Relaxed structures: R3c BiAlO3(11-20) on I-42d CuGaSe2(110)

2 cells of BiAlO3(11-20) on 2 of CuGaSe2(110), with [2-201] along [1-10]; the film is strained by +4.3% and +2.3% in the plane and −1.6% along its normal. The learned potential PET-MAD placed the film on the substrate, for up to three pairs of terminations. DFT then relaxed up to 6 Å on each side of the interface, with the rest of the substrate held and the rest of the film rigid, and the same atoms of each slab alone.

The interface (28 Al, 28 Bi, 24 Cu, 24 Ga, 84 O and 48 Se atoms), relaxed in r2SCAN+rVV10:
236
Lattice="4.6083 6.4309 0 -8.9742 6.4309 0 0 0 56" pbc="T T F"
Se -3.401 2.473 6.962
Se -5.584 8.904 6.962
Se -7.938 5.701 7.303
Se -1.146 5.7 7.303
Cu -1.494 3.41 7.907
Ga -5.898 6.819 7.882
Ga 0.893 6.819 7.882
Cu -3.676 9.841 7.907
Cu -6.474 9.459 9.103
Cu 0.317 9.459 9.103
Se 0.098 2.423 9.316
Se -4.485 5.522 9.312
Se 2.306 5.522 9.312
Ga -2.25 6.434 9.301
Ga 4.541 6.435 9.301
Se -2.085 8.853 9.316
Se -5.537 8.832 11.247
Se 1.254 8.832 11.247
Ga -1.067 3.226 11.271
Se -7.863 5.647 11.291
Se -1.071 5.647 11.291
Cu -5.586 6.423 11.257
Cu 1.205 6.423 11.257
Ga -3.25 9.657 11.271
Se -4.448 5.639 13.235
Se 2.343 5.639 13.235
Cu 0 0 13.25
Se 0.021 2.399 13.265
Ga -4.487 3.215 13.25
Ga 2.304 3.215 13.25
Cu -2.183 6.431 13.25
Se -2.161 8.83 13.265
Se -3.356 2.424 15.243
Cu -1.091 3.215 15.228
Se -1.07 5.615 15.213
Ga -5.579 6.431 15.228
Ga 1.213 6.431 15.228
Se -5.539 8.855 15.243
Cu -3.274 9.646 15.228
Se -3.253 12.045 15.213
Ga 0 0 17.206
Se 0.039 2.424 17.191
Cu -4.487 3.215 17.206
Cu 2.304 3.215 17.206
Se -4.466 5.615 17.221
Se 2.326 5.615 17.221
Ga -2.183 6.431 17.206
Se -2.144 8.855 17.191
Ga -1.091 3.215 19.184
Se -7.843 5.639 19.199
Se -1.052 5.639 19.199
Cu -5.579 6.431 19.184
Cu 1.213 6.431 19.184
Se -5.557 8.83 19.169
Se 1.234 8.83 19.169
Ga -3.274 9.646 19.184
Se -4.448 5.639 21.146
Se 2.343 5.639 21.146
Cu 0 0 21.162
Se 0.021 2.399 21.177
Ga -4.487 3.215 21.162
Ga 2.304 3.215 21.162
Cu -2.183 6.431 21.162
Se -2.161 8.83 21.177
Cu -1.091 3.215 23.14
Se -1.07 5.615 23.124
Ga -5.579 6.431 23.14
Ga 1.213 6.431 23.14
Cu -3.274 9.646 23.14
Se -3.253 12.045 23.124
Se -3.356 2.424 23.155
Se -5.539 8.855 23.155
Ga -0.011 0.008 25.114
Se 0.023 2.429 25.112
Cu -4.493 3.238 25.104
Cu 2.286 3.205 25.108
Se -4.473 5.626 25.148
Se 2.321 5.6 25.123
Ga -2.182 6.42 25.122
Se -2.136 8.851 25.087
Se 1.242 8.812 27.043
Ga -3.313 9.662 27.037
Ga -1.076 3.204 27.139
Se -7.853 5.646 27.107
Se -1.059 5.636 27.118
Cu -5.576 6.392 27.145
Cu 1.208 6.416 27.08
Se -5.575 8.803 27.065
Ga 2.313 3.37 28.969
Cu -2.355 6.431 28.963
Se -2.242 8.837 29.029
Ga 0.101 9.606 28.992
Cu 0.007 0.031 29.069
Se -4.554 5.573 29.145
Se 2.328 5.757 29.075
Se 0.05 2.447 29.151
O -5.795 9.214 30.54
O -1.2 6.034 30.596
O 0.793 8.822 30.552
O -3.25 11.926 30.765
Bi 0.665 6.675 31.346
Bi -3.845 9.818 31.527
Bi -5.961 6.167 31.643
O -7.79 7.853 31.889
O -3.17 4.602 31.956
Al -4.393 3.148 32.131
Al -2.18 6.119 32.081
Al -8.862 6.351 32.122
Al -6.728 9.231 32.086
Bi -1.346 3.234 32.237
O -5.317 11.289 32.154
O -0.915 8.084 32.307
O -5.625 4.27 32.871
O -1.034 0.922 33.122
O -0.917 5.339 33.126
O -5.366 8.704 33.095
O 1.344 3.867 33.187
O -3.183 7.03 33.246
O -3.167 2.43 33.279
O -7.735 5.764 33.426
Bi 3.101 4.689 34.417
Al -4.409 7.963 34.449
O -3.022 9.454 34.401
O -0.865 3.096 34.542
Al 0.138 4.755 34.522
O 1.42 6.206 34.475
Al 2.331 7.795 34.509
Bi -1.368 7.998 34.483
Al -2.116 11.125 34.486
Bi 0.818 1.492 34.589
Bi -3.621 4.978 34.681
O -5.382 6.287 34.702
O -0.725 10.208 35.594
O 3.745 7.019 35.683
O 1.359 3.987 35.846
O -0.864 5.657 35.809
O -3.153 7.143 35.83
O -5.321 8.908 35.78
O 1.496 8.574 35.991
O -2.994 11.774 36.022
O -3.111 4.642 36.961
O -7.598 7.857 36.961
Bi -1.439 3.073 37.149
Bi -5.926 6.288 37.149
Al -2.152 6.266 37.137
Bi 0.867 6.287 37.137
Al -6.64 9.481 37.137
Bi -3.62 9.502 37.137
Al 0.152 9.48 37.146
Al -4.335 12.696 37.146
O -0.804 7.856 37.319
O -5.291 11.072 37.319
O -0.829 5.362 38.312
O -5.316 8.577 38.312
O -0.927 0.887 38.385
O -5.415 4.102 38.385
O -3.174 2.495 38.532
O -7.661 5.711 38.532
O 1.415 3.757 38.605
O -3.072 6.972 38.605
O 1.437 6.25 39.594
O -3.05 9.465 39.594
Bi 0.806 1.464 39.77
Bi -3.681 4.679 39.77
Al 0.092 4.657 39.779
Bi 3.109 4.681 39.782
Al -4.395 7.873 39.779
Bi -1.378 7.896 39.782
Al 2.395 7.874 39.77
Al -2.092 11.089 39.77
O -0.865 3.033 39.953
O -5.352 6.249 39.953
O 3.719 6.969 40.945
O -0.768 10.185 40.945
O -0.867 5.71 41.018
O -5.354 8.925 41.018
O 1.374 4.103 41.166
O -3.113 7.319 41.166
O 1.476 8.58 41.238
O -3.011 11.796 41.238
O -3.111 4.642 42.227
O -7.598 7.857 42.227
Bi -1.439 3.073 42.415
Bi -5.926 6.288 42.415
Al -2.152 6.266 42.403
Bi 0.867 6.287 42.403
Al -6.64 9.481 42.403
Bi -3.62 9.502 42.403
Al 0.152 9.48 42.412
Al -4.335 12.696 42.412
O -0.804 7.856 42.586
O -5.291 11.072 42.586
O -0.829 5.362 43.578
O -5.316 8.577 43.578
O -0.957 0.763 43.689
O -5.444 3.978 43.689
O -3.17 2.473 43.784
O -7.657 5.688 43.784
O 1.446 3.788 43.905
O -3.041 7.003 43.905
O 1.454 6.291 44.807
O -3.033 9.507 44.807
Bi 3.157 4.901 44.862
Bi -1.331 8.116 44.862
Al 0.08 4.658 45.046
Al -4.407 7.873 45.046
Bi 0.776 1.511 45.057
Bi -3.711 4.726 45.057
Al 2.371 7.957 45.116
Al -2.116 11.172 45.116
O -0.874 3.025 45.151
O -5.361 6.24 45.151
O -0.76 5.863 46.177
O -5.247 9.079 46.177
O 3.64 7.02 46.303
O -0.847 10.236 46.303
O 1.357 8.555 46.526
O -3.13 11.77 46.526
O 1.241 4.251 46.553
O -3.246 7.466 46.553
O -3.059 4.892 47.226
O -7.546 8.107 47.226
Al -2.047 6.366 47.401
Al -6.534 9.581 47.401
Al -0.006 9.228 47.521
Al -4.493 12.444 47.521
Bi 0.71 6.176 47.758
O -1.004 7.818 47.826
Bi -3.777 9.391 47.758
O -5.491 11.034 47.826
Bi -1.878 3.379 48.181
Bi -6.365 6.594 48.181
O -1.078 5.414 48.733
O -5.565 8.629 48.733
O -3.746 3.084 49.017
O -8.233 6.299 49.017

The strained slab of R3c BiAlO3(11-20) alone (28 Al, 28 Bi and 84 O atoms), relaxed in r2SCAN+rVV10:
140
Lattice="4.6083 6.4309 0 -8.9742 6.4309 0 0 0 32" pbc="T T F"
O -1.459 6.291 6.763
O -5.946 9.507 6.763
O 1.201 8.637 7.063
O -3.286 11.852 7.063
Bi 0.392 6.598 7.628
Bi -4.095 9.813 7.628
Bi -1.639 2.966 8.047
O -3.369 4.626 7.971
Bi -6.127 6.182 8.047
O -7.856 7.841 7.971
Al -2.359 6.032 8.247
Al -6.846 9.248 8.247
Al -4.4 3.166 8.378
Al -8.887 6.382 8.378
O -0.8 8.123 8.554
O -5.287 11.338 8.554
O -1.134 1.045 9.214
O -5.621 4.261 9.214
O -0.999 5.378 9.266
O -5.486 8.594 9.266
O 1.277 3.835 9.457
O -3.21 7.051 9.457
O -3.13 2.673 9.627
O -7.617 5.889 9.628
O 1.379 6.262 10.634
O -3.108 9.477 10.634
Bi 3.025 4.749 10.711
Al 0.014 4.759 10.662
Al 2.335 7.891 10.741
Al -4.473 7.974 10.662
Bi -1.463 7.964 10.711
Al -2.152 11.107 10.741
Bi 0.811 1.713 10.912
Bi -3.675 4.928 10.912
O -0.905 3.086 10.962
O -5.393 6.301 10.962
O 3.718 7.009 11.857
O -0.769 10.225 11.857
O -0.909 5.697 11.998
O -5.396 8.913 11.998
O 1.301 3.983 12.076
O -3.186 7.198 12.076
O 1.447 8.566 12.244
O -3.04 11.781 12.244
O -3.155 4.658 13.185
O -7.642 7.873 13.185
Bi -1.483 3.089 13.373
Bi -5.97 6.305 13.373
Al -2.196 6.282 13.361
Bi 0.823 6.303 13.361
Al -6.683 9.497 13.361
Bi -3.664 9.518 13.361
Al 0.109 9.496 13.37
Al -4.378 12.712 13.37
O -0.848 7.872 13.543
O -5.335 11.088 13.543
O -0.873 5.378 14.536
O -5.36 8.593 14.536
O -0.971 0.903 14.609
O -5.458 4.118 14.609
O -3.218 2.511 14.756
O 1.371 3.773 14.829
O -7.705 5.727 14.756
O -3.116 6.988 14.829
O 1.393 6.266 15.818
O -3.094 9.481 15.818
Bi 0.762 1.48 15.994
Bi -3.725 4.695 15.994
Al 0.048 4.673 16.003
Bi 3.065 4.697 16.006
Al -4.439 7.889 16.003
Bi -1.422 7.912 16.006
Al 2.351 7.89 15.994
Al -2.136 11.105 15.994
O -0.909 3.049 16.177
O -5.396 6.265 16.177
O -0.911 5.726 17.242
O 3.675 6.985 17.169
O -5.398 8.941 17.242
O -0.812 10.201 17.169
O 1.33 4.119 17.389
O -3.157 7.335 17.389
O 1.432 8.596 17.462
O -3.055 11.812 17.462
O -3.155 4.658 18.451
O -7.642 7.873 18.451
Bi -1.483 3.089 18.639
Bi -5.97 6.305 18.639
Al -2.196 6.282 18.628
Bi 0.823 6.303 18.627
Al -6.683 9.497 18.628
Bi -3.664 9.518 18.627
Al 0.109 9.496 18.637
Al -4.378 12.712 18.637
O -0.848 7.872 18.81
O -5.335 11.088 18.81
O -0.873 5.378 19.802
O -5.36 8.593 19.802
O -1.001 0.779 19.913
O -5.488 3.994 19.913
O -3.214 2.489 20.008
O -7.701 5.704 20.008
O 1.402 3.804 20.129
O -3.085 7.019 20.129
O 1.41 6.307 21.031
O -3.077 9.523 21.031
Bi 3.113 4.917 21.086
Bi -1.374 8.132 21.086
Bi 0.733 1.527 21.281
Bi -3.754 4.742 21.281
Al 0.036 4.674 21.27
Al -4.451 7.889 21.27
Al 2.327 7.973 21.34
Al -2.16 11.188 21.34
O -0.918 3.041 21.375
O -5.405 6.256 21.375
O -0.803 5.879 22.401
O -5.291 9.095 22.401
O 3.596 7.036 22.527
O -0.891 10.252 22.527
O 1.198 4.267 22.777
O -3.289 7.482 22.777
O 1.313 8.571 22.75
O -3.174 11.786 22.75
O -3.102 4.908 23.45
O -7.59 8.123 23.45
Al -2.091 6.382 23.625
Al -6.578 9.597 23.625
Al -0.05 9.244 23.745
Al -4.537 12.46 23.745
Bi 0.667 6.192 23.982
O -1.048 7.834 24.05
Bi -3.821 9.407 23.982
O -5.535 11.05 24.05
Bi -1.921 3.395 24.405
Bi -6.409 6.61 24.405
O -1.122 5.43 24.957
O -5.609 8.645 24.957
O -3.789 3.1 25.241
O -8.276 6.315 25.241

The interface (28 Al, 28 Bi, 24 Cu, 24 Ga, 84 O and 48 Se atoms), relaxed in r2SCAN+rVV10:
236
Lattice="4.6083 6.4309 0 -8.9742 6.4309 0 0 0 56" pbc="T T F"
Se -3.401 2.473 6.968
Se -5.584 8.904 6.968
Se -7.938 5.701 7.309
Se -1.146 5.7 7.309
Cu -1.494 3.41 7.913
Ga -5.898 6.819 7.888
Ga 0.893 6.819 7.888
Cu -3.676 9.841 7.913
Cu -6.474 9.459 9.109
Cu 0.317 9.459 9.109
Se 0.098 2.423 9.322
Se -4.485 5.522 9.318
Se 2.306 5.522 9.318
Ga -2.25 6.434 9.307
Ga 4.541 6.435 9.307
Se -2.085 8.853 9.322
Ga -1.067 3.226 11.277
Se -7.863 5.647 11.297
Se -1.071 5.647 11.297
Cu -5.586 6.423 11.263
Cu 1.205 6.423 11.263
Se -5.537 8.832 11.253
Se 1.254 8.832 11.253
Ga -3.25 9.657 11.277
Se -4.448 5.639 13.241
Se 2.343 5.639 13.241
Cu 0 0 13.256
Se 0.021 2.399 13.271
Ga -4.487 3.215 13.256
Ga 2.304 3.215 13.256
Cu -2.183 6.431 13.256
Se -2.161 8.83 13.271
Se -3.356 2.424 15.249
Cu -1.091 3.215 15.234
Se -1.07 5.615 15.219
Ga -5.579 6.431 15.234
Ga 1.213 6.431 15.234
Se -5.539 8.855 15.249
Cu -3.274 9.646 15.234
Se -3.253 12.045 15.219
Ga 0 0 17.212
Se 0.039 2.424 17.197
Cu -4.487 3.215 17.212
Cu 2.304 3.215 17.212
Se -4.466 5.615 17.227
Se 2.326 5.615 17.227
Ga -2.183 6.431 17.212
Se -2.144 8.855 17.197
Ga -1.091 3.215 19.19
Se -7.843 5.639 19.205
Se -1.052 5.639 19.205
Cu -5.579 6.431 19.19
Cu 1.213 6.431 19.19
Se -5.557 8.83 19.175
Se 1.234 8.83 19.175
Ga -3.274 9.646 19.19
Cu 0 0 21.168
Se 0.021 2.399 21.183
Ga -4.487 3.215 21.168
Ga 2.304 3.215 21.168
Se -4.448 5.639 21.152
Se 2.343 5.639 21.152
Cu -2.183 6.431 21.168
Se -2.161 8.83 21.183
Cu -1.091 3.215 23.146
Se -1.07 5.615 23.13
Ga -5.579 6.431 23.146
Ga 1.213 6.431 23.146
Cu -3.274 9.646 23.146
Se -3.253 12.045 23.13
Se -3.356 2.424 23.161
Se -5.539 8.855 23.161
Ga -0.005 0.003 25.123
Se 0.041 2.429 25.102
Cu 2.301 3.218 25.121
Se -4.468 5.608 25.14
Se 2.322 5.611 25.142
Ga -2.189 6.433 25.12
Se -2.142 8.858 25.107
Cu 0.117 9.646 25.12
Ga -1.11 3.233 27.079
Se -7.853 5.648 27.118
Se -1.067 5.65 27.115
Cu -5.572 6.392 27.122
Cu 1.216 6.392 27.124
Se -5.541 8.797 27.059
Se 1.238 8.8 27.066
Ga -3.284 9.666 27.087
Se 0.024 2.404 29.036
Ga -4.439 3.211 29.044
Cu 4.543 6.423 29.039
Cu -2.255 6.462 29.018
Ga -6.653 9.638 29.011
Se -4.488 5.639 29.123
Se 2.299 5.631 29.115
Se -2.152 8.866 29.07
O -5.961 8.871 30.552
O 0.904 8.901 30.581
O -7.947 5.976 30.706
O -1.181 5.966 30.669
Bi -6.035 6.643 31.307
Bi 0.735 6.644 31.303
Bi -0.624 2.938 32.051
Al -2.19 6.064 32.135
Bi -2.837 9.35 32.058
Al -6.427 9.659 32.142
Al -4.404 12.531 32.137
Al -4.275 3.228 32.164
O -0.963 8.264 32.209
O -5.289 11.041 32.16
O 1.221 1.79 32.295
O -3.091 4.58 32.261
O -1.203 0.875 32.848
O 1.148 4.223 32.849
O -5.721 4.263 32.761
O -3.266 7.271 32.955
O -0.872 5.779 33.321
O -5.437 8.794 33.381
O -7.824 5.776 33.459
O 1.209 8.795 33.522
O -0.923 3.213 34.279
O -3.045 9.683 34.397
Al -6.436 4.781 34.457
Al 0.317 4.762 34.464
Bi -0.648 7.615 34.541
Al -4.288 7.751 34.468
Al 2.547 7.802 34.468
O -5.488 6.398 34.564
Bi -7.418 7.615 34.579
Bi -5.033 10.732 34.63
Bi -2.855 4.35 34.683
O 1.313 6.423 34.728
O -0.723 0.837 35.702
O -5.184 4.017 35.702
O 1.37 3.965 35.847
O -0.943 5.478 35.8
O -5.252 8.827 35.838
O -3.132 7.196 35.862
O -2.878 2.45 35.982
O -7.482 5.557 35.966
O -0.882 8.018 36.97
O -5.369 11.233 36.97
Bi -0.724 2.667 37.146
Bi -5.211 5.882 37.146
Al 0.348 9.447 37.146
Al -4.139 12.662 37.146
Bi 1.582 5.881 37.158
Al -1.958 6.232 37.155
Bi -2.905 9.097 37.158
Al -6.445 9.447 37.155
O -3.188 4.804 37.328
O -7.675 8.02 37.328
O -1.055 0.763 38.321
O -5.542 3.979 38.321
O -0.653 5.663 38.394
O -5.14 8.878 38.394
O 1.593 4.053 38.541
O -2.894 7.268 38.541
O -3.296 2.373 38.614
O -7.783 5.588 38.614
O -0.943 3.195 39.603
O -5.43 6.41 39.603
Bi -2.966 4.274 39.791
Al 0.287 4.624 39.779
Bi -7.453 7.489 39.791
Bi -0.664 7.49 39.779
Al -4.2 7.839 39.779
Al 2.59 7.84 39.788
Bi -5.151 10.705 39.779
Al -1.897 11.055 39.788
O 1.36 6.412 39.961
O -3.127 9.627 39.961
O -0.713 0.84 41.027
O -5.2 4.055 41.027
O -0.995 5.587 40.954
O -5.482 8.802 40.954
O -2.955 2.445 41.174
O 1.252 3.981 41.247
O -7.442 5.66 41.174
O -3.236 7.196 41.247
O -0.882 8.018 42.236
O -5.369 11.233 42.236
Bi -0.724 2.667 42.412
Bi -5.211 5.882 42.412
Bi 1.582 5.881 42.424
Al -1.958 6.232 42.421
Bi -2.905 9.097 42.424
Al -6.445 9.447 42.421
Al 0.348 9.447 42.412
Al -4.139 12.662 42.412
O -3.188 4.804 42.594
O -7.675 8.02 42.594
O -1.055 0.763 43.587
O -5.542 3.979 43.587
O -0.745 5.639 43.693
O -5.232 8.854 43.693
O 1.592 4.085 43.829
O -2.895 7.301 43.829
O 1.31 8.794 43.872
O -3.178 12.009 43.872
O -0.847 3.213 44.725
O -5.334 6.429 44.725
Bi -2.728 4.391 44.856
Bi -7.215 7.606 44.856
Bi -0.605 7.54 45.012
Bi -5.092 10.756 45.012
Al 2.614 7.799 45.076
Al -1.873 11.015 45.076
Al 0.391 4.608 45.182
Al -4.096 7.823 45.182
O 1.315 6.424 45.255
O -3.172 9.639 45.255
O -2.673 2.655 46.306
O -1.037 5.45 46.288
O -7.16 5.87 46.306
O -5.524 8.665 46.288
O -0.803 0.881 46.496
O -5.291 4.096 46.496
O 1.121 3.77 46.67
O -3.366 6.986 46.67
O -0.372 8.008 47.215
O -4.859 11.224 47.215
Al -3.951 3.029 47.521
Al -8.438 6.245 47.521
Al -2.215 5.962 47.597
Al -6.703 9.177 47.597
Bi -0.896 2.628 47.758
Bi -5.383 5.843 47.758
O -3.382 4.667 48.063
O -7.869 7.882 48.063
Bi 0.723 6.524 48.277
Bi -3.764 9.739 48.277
O 1.597 8.451 48.79
O -2.89 11.667 48.79
O -1.204 6.223 48.995
O -5.691 9.438 48.995

The strained slab of R3c BiAlO3(11-20) alone (28 Al, 28 Bi and 84 O atoms), relaxed in r2SCAN+rVV10:
140
Lattice="4.6083 6.4309 0 -8.9742 6.4309 0 0 0 32" pbc="T T F"
O -2.289 6.15 6.622
Bi -2.545 4.151 6.67
O -5.976 9.229 6.872
O -4.623 3.945 7.015
O -7.455 5.472 7.341
Bi -4.06 9.81 7.461
Bi -5.549 5.846 8.091
O -0.781 7.802 8.103
O -5.212 11.482 8.091
Al -1.867 6.436 8.396
Al -6.656 9.196 8.473
Al -0.154 9.319 8.479
O -2.665 4.748 8.645
Bi 1.692 6.134 8.635
Al -8.622 6.326 8.55
O -7.504 7.722 8.686
O 3.498 7.21 9.331
O -5.711 4.092 9.391
O -5.042 9.001 9.402
O 1.523 4.03 9.472
O -0.493 5.693 9.526
O 1.173 8.865 9.626
O -2.841 7.195 9.7
O -3.296 11.972 10.014
O -5.447 6.491 10.614
O -0.99 3.167 10.824
Bi -2.959 4.249 10.814
Al 0.226 4.514 10.819
Al -4.101 7.842 10.805
Al -1.886 1.491 10.865
O 1.528 6.443 10.853
Bi -0.734 7.469 10.922
Bi -5.112 10.739 10.964
Al -1.955 11.025 10.951
Bi -7.368 7.518 11.071
O -3.17 9.615 11.188
O -5.49 8.778 12.049
O -0.68 0.799 12.145
O -5.22 4.046 12.121
O -0.904 5.603 12.074
O -2.97 2.375 12.275
O 1.291 3.991 12.291
O -3.198 7.194 12.35
O -7.36 5.651 12.401
O -0.874 8.002 13.347
O -5.361 11.218 13.347
Bi -0.716 2.651 13.523
Bi -5.203 5.867 13.523
Bi 1.59 5.866 13.535
Al -1.949 6.217 13.533
Bi -2.897 9.082 13.535
Al -6.436 9.432 13.533
Al 0.356 9.432 13.524
Al -4.131 12.647 13.524
O -3.18 4.789 13.706
O -7.667 8.005 13.706
O 3.561 7.179 14.698
O -0.926 10.394 14.698
O -0.644 5.647 14.771
O -5.132 8.863 14.771
O 1.601 4.037 14.919
O -2.886 7.253 14.919
O -3.288 2.358 14.992
O -7.775 5.573 14.992
O -0.934 3.179 15.98
O -5.422 6.395 15.98
Bi -2.957 4.258 16.169
Al 0.295 4.609 16.157
Bi -7.445 7.474 16.169
Bi -0.655 7.474 16.157
Al -4.192 7.824 16.157
Al 2.598 7.825 16.166
Bi -5.142 10.69 16.157
Al -1.889 11.04 16.166
O 1.368 6.397 16.339
O -3.119 9.612 16.339
O -0.986 5.571 17.332
O -5.473 8.787 17.332
O -0.705 0.824 17.404
O -5.192 4.04 17.404
O -2.947 2.43 17.552
O 1.26 3.965 17.625
O -7.434 5.645 17.552
O -3.227 7.181 17.625
O -0.874 8.002 18.613
O -5.361 11.218 18.613
Bi -0.716 2.651 18.79
Bi -5.203 5.867 18.79
Bi 1.59 5.866 18.802
Al -1.949 6.217 18.799
Bi -2.897 9.082 18.802
Al -6.436 9.432 18.799
Al 0.356 9.432 18.79
Al -4.131 12.647 18.79
O -3.18 4.789 18.972
O -7.667 8.005 18.972
O 3.561 7.179 19.965
O -0.926 10.394 19.965
O -0.736 5.624 20.071
O -5.223 8.839 20.071
O 1.601 4.07 20.206
O -2.887 7.286 20.206
O 1.318 8.779 20.25
O -3.169 11.994 20.25
O -0.839 3.198 21.102
O -5.326 6.414 21.102
Bi -2.72 4.376 21.234
Bi -7.207 7.591 21.234
Bi -0.597 7.525 21.39
Bi -5.084 10.74 21.39
Al 2.622 7.784 21.453
Al -1.865 10.999 21.453
Al 0.399 4.592 21.56
O 1.323 6.409 21.632
Al -4.088 7.808 21.56
O -3.164 9.624 21.632
O -2.665 2.64 22.684
O -1.029 5.434 22.666
O -7.152 5.855 22.684
O -5.516 8.65 22.666
O -0.795 0.866 22.873
O -5.282 4.081 22.873
O 1.129 3.755 23.047
O -3.358 6.97 23.047
O -0.364 7.993 23.592
O -4.851 11.208 23.592
Al -3.943 3.014 23.899
Al -8.43 6.229 23.899
Al -2.207 5.947 23.974
Al -6.694 9.162 23.974
Bi -0.888 2.613 24.136
Bi -5.375 5.828 24.136
O -3.374 4.651 24.441
O -7.861 7.867 24.441
Bi 0.732 6.509 24.655
Bi -3.755 9.724 24.655
O 1.605 8.436 25.167
O -2.882 11.652 25.167
O -1.196 6.207 25.373
O -5.683 9.423 25.373

The strained slab of R3c BiAlO3(11-20) alone (28 Al, 28 Bi and 84 O atoms), relaxed in r2SCAN+rVV10:
140
Lattice="4.6083 6.4309 0 -8.9742 6.4309 0 0 0 32" pbc="T T F"
O 1.882 3.504 6.949
O -0.159 5.181 6.947
O -2.605 6.718 6.949
O -4.648 8.395 6.947
O -3.676 4.1 7.234
O -8.16 7.316 7.237
Bi -0.061 2.77 7.618
Bi -4.549 5.984 7.62
Bi 1.701 5.505 7.881
Al -1.199 6.194 7.87
Bi -2.787 8.72 7.878
Al -5.687 9.409 7.87
O -0.463 7.833 8.116
O -4.948 11.047 8.115
Al 0.447 9.333 8.389
Al -4.041 12.549 8.389
O 1.051 3.948 9.261
O -3.435 7.164 9.262
O -2.765 2.462 9.358
O -7.254 5.677 9.359
O -0.656 0.682 9.508
O -5.141 3.899 9.508
O -1.074 5.581 9.554
O -5.561 8.797 9.555
O 1.327 6.401 10.492
O -3.159 9.616 10.494
Al 2.664 7.783 10.623
Al -1.822 10.998 10.623
Al 0.247 4.631 10.746
Al -4.239 7.848 10.746
Bi -2.914 4.246 10.784
Bi -7.4 7.462 10.784
Bi -0.617 7.487 10.812
Bi -5.103 10.702 10.812
O -0.945 3.209 11.046
O -5.432 6.426 11.046
O 1.229 8.788 11.894
O -3.257 12.004 11.895
O 1.577 4.076 11.975
O -2.909 7.292 11.975
O -0.676 5.693 12.119
O -5.163 8.909 12.119
O 3.504 7.203 12.206
O -0.982 10.419 12.205
O -3.213 4.804 13.19
O -7.7 8.019 13.19
Bi -0.749 2.668 13.378
Bi -5.236 5.883 13.378
Bi 1.553 5.884 13.366
Al -1.983 6.233 13.366
Bi -2.934 9.099 13.366
Al -6.47 9.449 13.366
Al 0.32 9.449 13.375
Al -4.167 12.665 13.375
O -0.91 8.021 13.548
O -5.398 11.237 13.548
O 1.222 3.981 14.541
O -3.265 7.196 14.541
O -2.984 2.449 14.613
O -7.471 5.664 14.613
O -0.738 0.839 14.761
O -5.225 4.054 14.761
O -1.019 5.59 14.834
O -5.506 8.805 14.834
O 1.335 6.412 15.823
O -3.152 9.627 15.823
Bi -2.994 4.276 15.999
Al 0.259 4.626 16.008
Bi -7.482 7.492 15.999
Bi -0.688 7.491 16.011
Al -4.228 7.842 16.008
Al 2.564 7.841 15.999
Bi -5.175 10.706 16.011
Al -1.923 11.057 15.999
O -0.971 3.198 16.181
O -5.458 6.414 16.181
O 1.564 4.057 17.247
O -2.923 7.272 17.247
O 1.283 8.804 17.174
O -3.204 12.019 17.174
O -0.678 5.662 17.394
O -5.165 8.877 17.394
O 3.529 7.198 17.467
O -0.958 10.413 17.467
O -3.213 4.804 18.456
O -7.7 8.019 18.456
Bi -0.749 2.668 18.644
Bi -5.236 5.883 18.644
Bi 1.553 5.884 18.632
Al -1.983 6.233 18.632
Bi -2.934 9.099 18.632
Al -6.47 9.449 18.632
Al 0.32 9.449 18.641
Al -4.167 12.665 18.641
O -0.91 8.021 18.814
O -5.398 11.237 18.814
O 1.222 3.981 19.807
O -3.265 7.196 19.807
O -2.953 2.448 19.885
O -7.44 5.663 19.885
O -0.723 0.854 20.019
O -5.21 4.069 20.019
O -1.044 5.612 20.141
O -5.531 8.827 20.141
O 1.383 6.364 20.999
O -3.104 9.579 20.999
Bi -3.025 4.205 21.24
Bi -7.512 7.421 21.24
Bi -0.712 7.479 21.251
Al 2.534 7.761 21.275
Bi -5.199 10.694 21.251
Al -1.953 10.977 21.275
Al 0.382 4.692 21.372
Al -4.105 7.907 21.372
O -0.913 3.305 21.602
O -5.4 6.521 21.602
O 1.316 8.729 22.424
O -3.171 11.945 22.424
O 1.73 3.979 22.459
O -2.757 7.195 22.459
O -1.053 0.802 22.681
O -5.54 4.018 22.681
O -0.472 5.777 22.76
O -4.959 8.993 22.76
Al -1.945 6.109 23.675
Al -6.432 9.325 23.675
Bi -0.522 2.529 23.825
O -2.876 4.584 23.813
Bi -5.009 5.744 23.825
O -7.363 7.799 23.813
Al -3.457 2.881 24.13
Al -7.944 6.097 24.13
Bi 2.257 5.917 24.509
Bi -2.23 9.133 24.509
O -2.21 2.02 24.965
O -6.697 5.235 24.965
O 2.425 3.887 25.077
O 4.199 6.076 25.063
O -2.062 7.102 25.077
O -0.288 9.292 25.063
